Relaxed structures: P-3m1 CaZn2P2(10-11) on Fd-3m Si(100)

2 cells of CaZn2P2(10-11) on 4 of Si(100), with [1-210] along [011]; the film is strained by +0.7% and −4.1% in the plane and +0.8% along its normal. The learned potential PET-MAD placed the film on the substrate, for up to three pairs of terminations. DFT then relaxed up to 6 Å on each side of the interface, with the rest of the substrate held and the rest of the film rigid, and the same atoms of each slab alone.

The interface (16 Ca, 8 H, 32 P, 68 Si and 32 Zn atoms), relaxed in r2SCAN+rVV10:
156
Lattice="3.8403 0 0 0 15.3612 0 0 0 60.48" pbc="T T F"
H 1.923 1.659 6.54
H 1.923 5.5 6.54
H 1.923 9.34 6.54
H 1.923 13.18 6.54
H 1.915 3.691 7.69
H 1.915 7.531 7.69
H 1.915 11.371 7.69
H 1.915 15.211 7.69
Si 1.92 2.223 7.914
Si 1.92 6.063 7.914
Si 1.92 9.904 7.914
Si 1.92 13.744 7.914
Si 3.839 1.895 9.205
Si 3.839 5.736 9.205
Si 3.839 9.576 9.205
Si 3.839 13.416 9.205
Si 0 3.818 10.561
Si 0 7.658 10.561
Si 0 11.498 10.561
Si 0 15.339 10.561
Si 1.92 0.002 11.917
Si 1.92 3.842 11.917
Si 1.92 7.683 11.917
Si 1.92 11.523 11.917
Si 1.92 1.92 13.272
Si 1.92 5.76 13.272
Si 1.92 9.601 13.272
Si 1.92 13.441 13.272
Si 0 1.92 14.63
Si 0 5.76 14.63
Si 0 9.601 14.63
Si 0 13.441 14.63
Si 0 0 15.987
Si 0 3.84 15.987
Si 0 7.681 15.987
Si 0 11.521 15.987
Si 1.92 0 17.345
Si 1.92 3.84 17.345
Si 1.92 7.681 17.345
Si 1.92 11.521 17.345
Si 1.92 1.92 18.703
Si 1.92 5.76 18.703
Si 1.92 9.601 18.703
Si 1.92 13.441 18.703
Si 0 1.92 20.061
Si 0 5.76 20.061
Si 0 9.601 20.061
Si 0 13.441 20.061
Si 0 0 21.418
Si 0 3.84 21.418
Si 0 7.681 21.418
Si 0 11.521 21.418
Si 1.92 0 22.776
Si 1.92 3.84 22.776
Si 1.92 7.681 22.776
Si 1.92 11.521 22.776
Si 1.92 1.92 24.134
Si 1.92 5.76 24.134
Si 1.92 9.601 24.134
Si 1.92 13.441 24.134
Si 3.824 1.892 25.486
Si 0.022 5.761 25.509
Si 0.016 9.573 25.486
Si 3.818 13.444 25.509
Si 0.026 3.809 26.83
Si 3.813 11.491 26.828
Si 3.591 0 26.879
Si 0.25 7.679 26.876
Si 1.951 3.758 28.191
Si 1.888 11.435 28.188
Si 1.614 0.056 28.274
Si 2.227 7.733 28.272
Si 2.734 5.677 29.341
Si 1.123 13.358 29.343
Si 2.155 1.938 29.636
Si 1.692 9.616 29.634
Zn 0.711 4.833 30.744
Zn 3.134 12.514 30.744
Ca 3.092 0.408 31.817
P 1.069 2.615 31.765
P 2.614 5.972 31.756
Ca 0.745 8.085 31.815
P 2.77 10.296 31.763
P 1.221 13.653 31.757
Zn 2.923 3.736 32.691
Zn 0.918 11.416 32.691
Zn 2.77 6.465 34.123
Zn 1.068 14.147 34.125
P 2.974 0.003 34.709
P 0.865 7.683 34.708
Ca 1.021 2.119 34.835
Ca 2.818 9.799 34.836
P 2.907 4.229 35.096
P 0.932 11.91 35.095
Zn 0.963 5.4 35.883
Zn 2.876 13.08 35.883
Zn 2.88 0.412 37.055
Zn 0.96 8.093 37.055
P 0.96 1.613 37.787
P 2.88 9.294 37.787
Ca 2.879 3.744 38.01
Ca 0.959 11.424 38.01
P 0.958 5.875 38.233
P 2.878 13.556 38.233
Zn 2.877 7.075 38.964
Zn 0.957 14.755 38.964
Zn 0.96 2.001 40.169
Zn 2.88 9.681 40.169
P 2.88 3.202 40.901
P 0.96 10.883 40.901
Ca 0.959 5.332 41.124
Ca 2.879 13.013 41.124
P 2.878 7.464 41.347
P 0.958 15.144 41.347
Zn 2.877 0.983 42.078
Zn 0.957 8.663 42.078
Zn 2.88 3.589 43.283
Zn 0.96 11.27 43.283
P 0.96 4.79 44.015
P 2.88 12.471 44.015
Ca 2.879 6.92 44.238
Ca 0.959 14.601 44.238
P 2.878 1.372 44.461
P 0.958 9.052 44.461
Zn 0.957 2.571 45.192
Zn 2.877 10.252 45.192
Zn 0.96 5.178 46.397
Zn 2.88 12.858 46.397
P 2.88 6.379 47.129
P 0.96 14.059 47.129
Ca 2.879 0.829 47.352
Ca 0.959 8.509 47.352
P 0.958 2.96 47.575
P 2.878 10.641 47.575
Zn 2.877 4.16 48.306
Zn 0.957 11.84 48.306
Zn 2.88 6.766 49.511
Zn 0.96 14.447 49.511
P 2.878 0.299 50.197
P 0.958 7.979 50.197
Ca 0.957 2.435 50.443
Ca 2.877 10.115 50.443
P 2.877 4.57 50.688
P 0.957 12.25 50.688
Zn 0.958 5.791 51.441
Zn 2.878 13.472 51.441
Zn 2.878 0.885 52.497
Zn 0.958 8.566 52.497
P 0.957 1.932 53.415
P 2.877 9.613 53.415
Ca 2.877 4.039 53.548
Ca 0.957 11.72 53.548
P 0.958 6.13 53.851
P 2.878 13.81 53.851
Zn 2.878 7.368 54.014
Zn 0.958 15.049 54.014

The strained slab of P-3m1 CaZn2P2(10-11) alone (16 Ca, 32 P and 32 Zn atoms), relaxed in r2SCAN+rVV10:
80
Lattice="3.8403 0 0 0 15.3612 0 0 0 35.84" pbc="T T F"
Zn 0.961 4.837 6.579
Zn 2.881 12.517 6.579
P 2.881 6.077 6.734
P 0.961 13.758 6.734
Ca 2.881 0.475 7.047
Ca 0.961 8.155 7.047
P 0.961 2.59 7.182
P 2.881 10.27 7.182
Zn 2.881 3.632 8.087
Zn 0.961 11.313 8.087
Zn 2.882 6.415 9.147
Zn 0.962 14.095 9.147
P 0.962 7.614 9.91
P 2.882 15.294 9.91
Ca 0.962 2.067 10.155
Ca 2.882 9.748 10.155
P 2.882 4.218 10.389
P 0.962 11.899 10.389
Zn 0.962 5.41 11.099
Zn 2.882 13.091 11.099
Zn 2.885 0.355 12.296
Zn 0.965 8.035 12.296
P 0.965 1.556 13.028
P 2.885 9.236 13.028
Ca 2.884 3.686 13.25
Ca 0.964 11.367 13.25
P 0.963 5.818 13.474
P 2.883 13.498 13.474
Zn 2.882 7.017 14.205
Zn 0.962 14.698 14.205
Zn 0.965 1.943 15.41
Zn 2.885 9.624 15.41
P 2.885 3.144 16.142
P 0.965 10.825 16.142
Ca 0.964 5.274 16.364
Ca 2.884 12.955 16.364
P 2.883 7.406 16.588
P 0.963 15.087 16.588
Zn 2.882 0.925 17.319
Zn 0.962 8.606 17.319
Zn 2.885 3.532 18.524
Zn 0.965 11.212 18.524
P 0.965 4.733 19.256
P 2.885 12.413 19.256
Ca 2.884 6.863 19.478
Ca 0.964 14.543 19.478
P 2.883 1.314 19.702
P 0.963 8.995 19.702
Zn 0.962 2.514 20.433
Zn 2.882 10.194 20.433
Zn 0.965 5.12 21.638
Zn 2.885 12.801 21.638
P 2.885 6.321 22.37
P 0.965 14.002 22.37
Ca 2.884 0.771 22.592
Ca 0.964 8.451 22.592
P 0.963 2.903 22.816
P 2.883 10.583 22.816
Zn 2.882 4.102 23.547
Zn 0.962 11.783 23.547
Zn 2.885 6.709 24.752
Zn 0.965 14.389 24.752
P 2.883 0.241 25.438
P 0.963 7.922 25.438
Ca 0.962 2.377 25.683
Ca 2.882 10.058 25.683
P 2.882 4.512 25.929
P 0.962 12.193 25.929
Zn 0.963 5.733 26.682
Zn 2.883 13.414 26.682
Zn 2.883 0.828 27.737
Zn 0.963 8.508 27.737
P 0.962 1.874 28.656
P 2.882 9.555 28.656
Ca 2.882 3.982 28.788
Ca 0.962 11.662 28.788
P 0.963 6.072 29.091
P 2.883 13.753 29.091
Zn 2.883 7.311 29.254
Zn 0.963 14.991 29.254
